Relaxed point defects in Zr3N (R-3c)

Each is one defect in a periodic cell, named by the atoms that it adds and removes. Nearby atoms may have rearranged, and its site needn't be the most stable one. Unless it was free, the lattice is the bulk crystal's, which may come from another functional.

V in place of one Zr atom (N12VZr35, net moment 1.1 μB), relaxed in r2SCAN:
48
Lattice="2.836 8.1868 -5.2393 8.5079 1.6374 5.2393 8.5079 -1.6374 -5.2393" pbc="T T T"
Zr 10.5 1.653 -6.551
Zr 10.357 4.882 -6.562
Zr 7.515 3.37 -6.531
Zr 7.649 6.553 -6.547
V 13.482 6.551 -6.544
N 14.169 8.116 -5.288
N 8.503 -1.635 -5.231
N 5.671 3.292 -5.22
N 11.351 3.314 -5.249
Zr 15.153 6.6 -3.952
Zr 12.335 8.065 -3.987
Zr 9.374 -0.01 -3.927
Zr 6.667 1.719 -3.919
Zr 12.356 1.746 -3.943
Zr 3.828 3.206 -3.912
Zr 9.509 3.196 -3.93
Zr 15.192 3.187 -3.923
Zr 6.514 4.939 -3.894
Zr 12.207 4.938 -3.938
Zr 9.472 6.62 -3.911
Zr 3.825 6.682 -3.866
Zr 6.644 8.142 -3.904
Zr 17.978 8.119 -3.944
N 8.52 1.608 -2.614
N 14.188 1.643 -2.616
N 5.662 6.627 -2.567
N 11.341 6.555 -2.623
N 17.006 6.552 -2.621
Zr 7.523 0.034 -1.296
Zr 1.852 0.079 -1.303
Zr 13.192 0.065 -1.336
Zr 10.37 1.501 -1.332
Zr 4.686 1.556 -1.316
Zr 16.031 1.572 -1.303
Zr 7.657 3.262 -1.31
Zr 13.321 3.28 -1.302
Zr 10.365 4.979 -1.315
Zr 4.701 5.05 -1.29
Zr 7.526 6.489 -1.283
Zr 13.193 6.48 -1.307
Zr 10.504 8.189 -1.308
N 5.664 0.001 0.004
N 8.526 4.907 -0.002
Zr 6.536 1.636 1.307
Zr 12.183 1.614 1.282
Zr 9.506 3.338 1.3
Zr 9.372 6.55 1.32
N 11.347 3.264 2.614

V in place of one N atom (N11VZr36, net moment 1.5 μB), relaxed in r2SCAN:
48
Lattice="2.836 8.1868 -5.2393 8.5079 1.6374 5.2393 8.5079 -1.6374 -5.2393" pbc="T T T"
Zr 9.24 6.613 -9.047
Zr 10.518 1.609 -6.532
Zr 10.361 4.828 -6.543
Zr 13.345 6.542 -6.529
Zr 7.674 6.558 -6.524
N 5.677 3.278 -5.237
N 11.365 3.309 -5.245
N 8.552 8.177 -5.228
Zr 6.731 1.688 -3.976
Zr 15.157 3.229 -3.961
Zr 9.498 6.601 -3.952
Zr 12.342 1.759 -3.922
Zr 3.875 3.167 -3.911
Zr 9.517 3.229 -3.941
Zr 6.554 4.877 -3.933
Zr 12.213 4.932 -3.914
Zr 15.126 6.649 -3.922
Zr 6.659 8.073 -3.935
Zr 12.313 8.11 -3.936
Zr 9.648 0.153 -3.794
Zr 3.837 6.326 -3.782
N 8.508 1.648 -2.614
N 14.16 1.643 -2.632
N 2.85 1.664 -2.623
N 5.702 6.55 -2.604
N 11.354 6.545 -2.621
N 17.012 6.529 -2.613
Zr 16.025 1.867 -1.454
Zr 2.114 -0.057 -1.427
Zr 10.214 8.04 -1.442
Zr 7.55 0.083 -1.299
Zr 13.204 0.119 -1.3
Zr 4.737 1.543 -1.313
Zr 10.364 1.592 -1.283
Zr 7.649 3.261 -1.321
Zr 13.309 3.315 -1.302
Zr 4.706 4.964 -1.275
Zr 10.346 4.964 -1.294
Zr 15.987 5.026 -1.325
Zr 7.521 6.434 -1.314
Zr 13.131 6.505 -1.26
V 0.005 0.003 0.002
N 11.31 0.015 -0.007
N 8.497 4.884 0.01
Zr 12.188 1.635 1.289
Zr 6.517 1.65 1.293
Zr 9.501 3.365 1.307
Zr 9.344 6.584 1.297
